Relaxed structures: P63/m Nb3S4(10-10) on P63/mmc Zn(0001)

2 cells of Nb3S4(10-10) on 11 of Zn(0001), with [0001] along [5-4-10]; the film is strained by +4.0% and −2.5% in the plane and −0.7% along its normal. The learned potential PET-MAD placed the film on the substrate, for up to three pairs of terminations. DFT then relaxed up to 6 Å on each side of the interface, with the rest of the substrate held and the rest of the film rigid, and the same atoms of each slab alone.

The interface (24 Nb, 32 S and 55 Zn atoms), relaxed in r2SCAN+rVV10:
111
Lattice="-1.3139 6.8271 0 -9.1972 -2.2757 0 0 0 40.32" pbc="T T F"
Zn -7.891 -1.517 6.879
Zn -9.205 0.759 6.879
Zn -6.577 0.759 6.879
Zn -3.95 0.759 6.879
Zn -1.322 0.759 6.879
Zn -7.891 3.034 6.879
Zn -5.263 3.034 6.879
Zn -2.636 3.034 6.879
Zn -6.577 5.31 6.879
Zn -3.95 5.31 6.879
Zn -1.322 5.31 6.879
Zn -9.202 -0.759 9.257
Zn -6.574 -0.759 9.257
Zn -3.947 -0.759 9.257
Zn -7.888 1.516 9.257
Zn -5.261 1.516 9.257
Zn -2.633 1.516 9.257
Zn -9.202 3.792 9.257
Zn -6.574 3.792 9.257
Zn -3.947 3.792 9.257
Zn -1.319 3.792 9.257
Zn -2.633 6.068 9.257
Zn -7.883 -1.517 11.553
Zn -9.197 0.759 11.553
Zn -6.569 0.759 11.553
Zn -3.942 0.759 11.553
Zn -1.314 0.759 11.553
Zn -7.883 3.034 11.553
Zn -5.255 3.034 11.553
Zn -2.628 3.034 11.553
Zn -6.569 5.31 11.553
Zn -3.942 5.31 11.553
Zn -1.314 5.31 11.553
Zn -9.24 -0.784 13.741
Zn -6.533 -0.761 13.762
Zn -7.867 1.499 13.832
Zn -9.214 3.735 13.79
Zn -3.974 3.777 13.811
Zn -1.371 3.786 13.783
Zn -3.962 -0.759 13.882
Zn -5.26 1.523 13.863
Zn -2.662 6.05 13.937
Zn -2.632 1.519 14.001
Zn -6.6 3.765 13.969
Zn -7.832 -1.501 15.82
Zn -9.293 0.63 15.921
Zn -4.004 5.249 16.205
Zn -4.017 0.754 16.311
Zn -5.291 3.01 16.34
Zn -6.591 5.343 16.345
Zn -1.34 5.287 16.272
Zn -1.397 0.702 16.521
Zn -7.885 3.068 16.457
Zn -2.685 3.029 16.723
Zn -6.662 0.747 16.811
Nb -8.393 -1.907 18.387
Nb -9.165 1.525 18.422
S -1.578 -0.074 18.947
S -2.294 3.292 19.066
S -7.617 0.05 19.677
S -8.275 3.437 19.703
Nb -0.779 1.802 20.295
Nb -1.464 5.274 20.276
S -2.9 1.258 21.744
S -3.561 4.693 21.745
S -8.983 -1.998 22.078
S -9.658 1.419 22.07
S -5.468 -1.227 22.154
S -6.12 2.187 22.156
Nb -7.487 0.141 22.397
Nb -8.143 3.547 22.398
Nb -3.231 -0.583 23.361
Nb -3.884 2.832 23.351
Nb -1.311 1.692 23.594
Nb -1.97 5.106 23.599
Nb -6.252 -1.31 24.526
Nb -6.909 2.104 24.526
S -8.276 0.062 24.74
S -8.933 3.476 24.74
S -4.723 0.833 24.84
S -5.38 4.246 24.84
S -1.641 -0.147 25.197
S -2.298 3.266 25.197
Nb -3.733 -0.717 26.649
Nb -4.39 2.697 26.649
S -6.103 -1.237 27.139
S -6.76 2.176 27.139
S -3.001 1.193 28.03
S -3.658 4.606 28.03
Nb -5.371 0.671 28.521
Nb -6.028 4.085 28.521
S -7.397 0.122 30.076
S -8.054 3.535 30.076
S -4.311 -0.863 30.323
S -0.715 -0.068 30.309
S -4.968 2.55 30.323
S -1.372 3.345 30.309
Nb -2.78 1.29 30.575
Nb -3.437 4.704 30.575
Nb -7.696 -1.71 31.703
Nb -8.353 1.703 31.703
Nb -5.772 0.563 31.877
Nb -6.429 3.976 31.877
Nb -1.452 -0.159 32.574
Nb -2.109 3.255 32.574
S -3.441 1.211 33.001
S -4.098 4.625 33.001
S -9.275 -0.344 33.206
S -9.932 3.07 33.206
S -6.078 -1.275 33.467
S -6.735 2.139 33.467

The strained slab of P63/m Nb3S4(10-10) alone (24 Nb and 32 S atoms), relaxed in r2SCAN+rVV10:
56
Lattice="-1.3139 6.8271 0 -9.1972 -2.2757 0 0 0 28" pbc="T T F"
Nb -8.46 -1.939 6.49
Nb -9.117 1.474 6.489
S -2.213 3.286 6.749
S -1.556 -0.128 6.751
S -7.601 0.008 7.72
S -8.258 3.421 7.72
Nb -0.832 1.782 8.18
Nb -1.488 5.193 8.18
S -2.92 1.231 9.703
S -3.577 4.644 9.703
S -9.032 -2.038 10.045
S -9.689 1.376 10.046
S -5.499 -1.269 10.151
S -6.155 2.145 10.151
Nb -7.514 0.1 10.388
Nb -8.171 3.513 10.388
Nb -3.256 -0.618 11.327
Nb -3.913 2.795 11.327
Nb -1.35 1.648 11.578
Nb -2.007 5.061 11.578
Nb -6.284 -1.351 12.512
Nb -6.941 2.063 12.512
S -8.308 0.021 12.727
S -8.965 3.435 12.727
S -4.755 0.791 12.826
S -5.412 4.205 12.826
S -1.673 -0.188 13.184
S -2.33 3.225 13.184
Nb -3.765 -0.758 14.635
Nb -4.422 2.656 14.635
S -6.135 -1.278 15.125
S -6.792 2.135 15.125
S -3.033 1.151 16.017
S -3.69 4.565 16.017
Nb -5.403 0.63 16.508
Nb -6.06 4.043 16.508
S -7.429 0.081 18.062
S -8.086 3.494 18.062
S -4.343 -0.904 18.309
S -0.747 -0.109 18.295
S -5 2.509 18.309
S -1.404 3.304 18.295
Nb -2.812 1.249 18.562
Nb -3.469 4.662 18.562
Nb -7.728 -1.751 19.69
Nb -8.385 1.662 19.69
Nb -5.804 0.522 19.863
Nb -6.461 3.935 19.863
Nb -1.484 -0.2 20.56
Nb -2.141 3.214 20.56
S -3.473 1.17 20.987
S -4.13 4.583 20.987
S -9.307 -0.385 21.193
S -9.964 3.028 21.193
S -6.11 -1.316 21.454
S -6.767 2.097 21.454

The interface (24 Nb, 32 S and 55 Zn atoms), relaxed in r2SCAN+rVV10:
111
Lattice="-1.3139 6.8271 0 -9.1972 -2.2757 0 0 0 40.32" pbc="T T F"
Zn -7.891 -1.517 6.755
Zn -9.205 0.759 6.755
Zn -6.577 0.759 6.755
Zn -3.95 0.759 6.755
Zn -1.322 0.759 6.755
Zn -7.891 3.034 6.755
Zn -5.263 3.034 6.755
Zn -2.636 3.034 6.755
Zn -6.577 5.31 6.755
Zn -3.95 5.31 6.755
Zn -1.322 5.31 6.755
Zn -9.202 -0.759 9.133
Zn -6.574 -0.759 9.133
Zn -3.947 -0.759 9.133
Zn -7.888 1.516 9.133
Zn -5.261 1.516 9.133
Zn -2.633 1.516 9.133
Zn -9.202 3.792 9.133
Zn -6.574 3.792 9.133
Zn -3.947 3.792 9.133
Zn -1.319 3.792 9.133
Zn -2.633 6.068 9.133
Zn -7.883 -1.517 11.429
Zn -9.197 0.759 11.429
Zn -6.569 0.759 11.429
Zn -3.942 0.759 11.429
Zn -1.314 0.759 11.429
Zn -7.883 3.034 11.429
Zn -5.255 3.034 11.429
Zn -2.628 3.034 11.429
Zn -6.569 5.31 11.429
Zn -3.942 5.31 11.429
Zn -1.314 5.31 11.429
Zn -3.977 -0.77 13.709
Zn -2.671 1.504 13.742
Zn -9.219 3.796 13.721
Zn -6.577 3.787 13.732
Zn -3.972 3.79 13.725
Zn -2.679 6.058 13.703
Zn -9.208 -0.764 13.755
Zn -6.584 -0.773 13.75
Zn -7.902 1.492 13.756
Zn -1.355 3.788 13.757
Zn -5.301 1.478 13.869
Zn -7.915 3.115 16.029
Zn -1.366 0.786 16.073
Zn -5.27 3.105 16.083
Zn -1.363 5.363 16.077
Zn -3.979 0.722 16.152
Zn -9.225 0.817 16.155
Zn -2.666 3.055 16.177
Zn -7.944 -1.451 16.413
Zn -6.598 0.842 16.565
Zn -6.627 5.31 16.63
Zn -3.937 5.335 16.605
S -8.637 -1.33 18.844
S -9.325 2.086 18.828
S -6.197 1.168 19.011
S -6.826 4.611 19.029
S -2.723 1.908 19.171
S -3.375 5.325 19.18
Nb -4.087 -0.133 19.525
Nb -4.737 3.276 19.52
Nb -9.659 0.252 20.416
Nb -10.302 3.661 20.424
Nb -7.026 -0.867 20.607
Nb -7.691 2.553 20.581
Nb -3.469 1.838 21.567
Nb -4.126 5.242 21.575
S -4.837 -0.214 21.838
S -5.502 3.196 21.827
S -1.283 0.559 21.886
S -1.94 3.973 21.889
S -8.025 0.717 22.196
S -8.673 4.119 22.206
Nb -0.912 2.422 23.68
Nb -1.569 5.836 23.68
S -3.282 1.902 24.17
S -3.939 5.315 24.17
S -8.72 -1.358 25.061
S -9.377 2.056 25.061
Nb -1.893 0.396 25.552
Nb -2.55 3.81 25.552
S -3.995 -0.171 27.001
S -4.652 3.243 27.001
S -1.57 2.262 27.358
S -2.227 5.676 27.358
S -7.213 0.754 27.463
S -7.87 4.168 27.463
Nb -8.581 -1.288 27.676
Nb -9.238 2.125 27.676
Nb -4.973 1.405 28.613
Nb -5.63 4.819 28.613
Nb -2.441 0.246 28.874
Nb -3.098 3.659 28.874
Nb -8.039 0.663 29.79
Nb -8.696 4.077 29.79
S -0.206 0.892 30.01
S -0.863 4.305 30.01
S -5.843 -0.598 30.123
S -6.5 2.815 30.123
S -3.421 1.814 30.496
S -4.078 5.228 30.496
Nb -5.511 1.264 31.961
Nb -6.168 4.678 31.961
S -7.937 0.758 32.409
S -8.594 4.172 32.409
S -4.14 -0.246 33.411
S -4.797 3.167 33.411
Nb -6.416 -0.71 33.639
Nb -7.072 2.704 33.639

The strained slab of P63/m Nb3S4(10-10) alone (24 Nb and 32 S atoms), relaxed in r2SCAN+rVV10:
56
Lattice="-1.3139 6.8271 0 -9.1972 -2.2757 0 0 0 28" pbc="T T F"
S -8.727 -1.315 6.612
S -9.384 2.098 6.612
S -6.213 1.178 6.793
S -6.87 4.592 6.793
S -2.846 1.894 6.989
S -3.503 5.307 6.989
Nb -4.19 -0.147 7.4
Nb -4.847 3.267 7.4
Nb -0.551 2.528 8.188
Nb -1.208 5.941 8.188
Nb -7.086 -0.851 8.342
Nb -7.743 2.562 8.342
Nb -3.515 1.834 9.418
Nb -4.172 5.248 9.418
S -4.9 -0.219 9.708
S -1.333 0.561 9.692
S -5.557 3.194 9.708
S -1.99 3.974 9.692
S -8.094 0.714 9.94
S -8.751 4.128 9.94
Nb -0.945 2.429 11.494
Nb -1.602 5.843 11.494
S -3.315 1.909 11.984
S -3.972 5.322 11.984
S -8.753 -1.351 12.875
S -9.41 2.063 12.875
Nb -1.926 0.403 13.366
Nb -2.583 3.817 13.366
S -4.028 -0.164 14.815
S -4.685 3.25 14.815
S -1.603 2.269 15.172
S -2.26 5.683 15.172
S -7.246 0.761 15.277
S -7.902 4.175 15.277
Nb -8.614 -1.281 15.489
Nb -9.271 2.132 15.489
Nb -5.006 1.412 16.427
Nb -5.663 4.826 16.427
Nb -2.474 0.253 16.688
Nb -3.131 3.666 16.688
Nb -8.072 0.67 17.604
Nb -8.729 4.084 17.604
S -0.239 0.899 17.824
S -0.896 4.312 17.824
S -5.876 -0.591 17.937
S -6.533 2.822 17.937
S -3.454 1.822 18.31
S -4.111 5.235 18.31
Nb -5.544 1.271 19.774
Nb -6.201 4.685 19.774
S -7.97 0.765 20.223
S -8.627 4.179 20.223
S -4.172 -0.239 21.224
S -4.829 3.175 21.224
Nb -6.448 -0.702 21.453
Nb -7.105 2.711 21.453
